Relaxed point defects in TiVGaC (P63mc)

Each is one defect in a periodic cell, named by the atoms that it adds and removes. Nearby atoms may have rearranged, and its site needn't be the most stable one. Unless it was free, the lattice is the bulk crystal's, which may come from another functional.

One C vacancy (C23Ga24Ti24V24, net moment 2.9 μB), relaxed in r2SCAN:
95
Lattice="-8.9165 -5.148 0 8.9165 -5.148 0 0 0 13.1565" pbc="T T T"
C -1.483 -7.726 -0.001
C 1.483 -7.726 -0.001
C 0 -5.151 0.006
C -5.949 -5.148 -0.001
C -2.972 -5.148 0.007
C 2.972 -5.148 0.007
C 5.949 -5.148 -0.001
C -4.456 -2.573 0.006
C -1.484 -2.569 -0.001
C 1.484 -2.569 -0.001
C 4.456 -2.573 0.006
Ti 0 -8.588 1.205
Ti -4.466 -6.004 1.198
Ti -1.484 -6.014 1.198
Ti 1.484 -6.014 1.198
Ti 4.466 -6.004 1.198
Ti -5.957 -3.439 1.195
Ti -2.966 -3.426 1.198
Ti 0 -3.418 1.195
Ti 2.966 -3.426 1.198
Ti 5.957 -3.439 1.195
Ti -1.48 -0.854 1.205
Ti 1.48 -0.854 1.205
Ga -2.973 -6.868 3.404
Ga 0 -6.884 3.402
Ga 2.973 -6.868 3.404
Ga -7.437 -4.294 3.41
Ga -4.462 -4.287 3.404
Ga -1.482 -4.288 3.404
Ga 1.482 -4.288 3.404
Ga 4.462 -4.287 3.404
Ga 7.437 -4.294 3.41
Ga -2.955 -1.706 3.402
Ga 0 -1.708 3.41
Ga 2.955 -1.706 3.402
V 0 -8.58 5.505
V -4.46 -6.006 5.498
V -1.486 -6.008 5.498
V 1.486 -6.008 5.498
V 4.46 -6.006 5.498
V -5.943 -3.431 5.503
V -2.971 -3.431 5.498
V 0 -3.433 5.503
V 2.971 -3.431 5.498
V 5.943 -3.431 5.503
V -1.486 -0.858 5.505
V 1.486 -0.858 5.505
C -1.487 -7.721 6.584
C 1.487 -7.721 6.584
C -5.943 -5.147 6.584
C -2.972 -5.148 6.579
C 0 -5.149 6.581
C 2.972 -5.148 6.579
C 5.943 -5.147 6.584
C -4.457 -2.573 6.581
C -1.486 -2.575 6.584
C 1.486 -2.575 6.584
C 4.457 -2.573 6.581
C 0 0 6.587
Ti -2.974 -6.863 7.778
Ti 0 -6.864 7.779
Ti 2.974 -6.863 7.778
Ti -7.428 -4.289 7.782
Ti -4.456 -4.289 7.778
Ti -1.486 -4.292 7.778
Ti 1.486 -4.292 7.778
Ti 4.456 -4.289 7.778
Ti 7.428 -4.289 7.782
Ti -2.972 -1.716 7.779
Ti 0 -1.719 7.782
Ti 2.972 -1.716 7.779
Ga 0 -8.596 9.982
Ga -4.464 -6.003 9.989
Ga -1.486 -6.013 9.989
Ga 1.486 -6.013 9.989
Ga 4.464 -6.003 9.989
Ga -5.939 -3.429 9.986
Ga -2.966 -3.428 9.989
Ga 0 -3.439 9.986
Ga 2.966 -3.428 9.989
Ga 5.939 -3.429 9.986
Ga -1.472 -0.85 9.982
Ga 1.472 -0.85 9.982
V -2.978 -6.862 12.085
V 0 -6.882 12.087
V 2.978 -6.862 12.085
V -7.395 -4.27 12.055
V -4.454 -4.286 12.085
V -1.485 -4.296 12.085
V 1.485 -4.296 12.085
V 4.454 -4.286 12.085
V 7.395 -4.27 12.055
V 0 -1.756 12.055
V -2.957 -1.707 12.087
V 2.957 -1.707 12.087
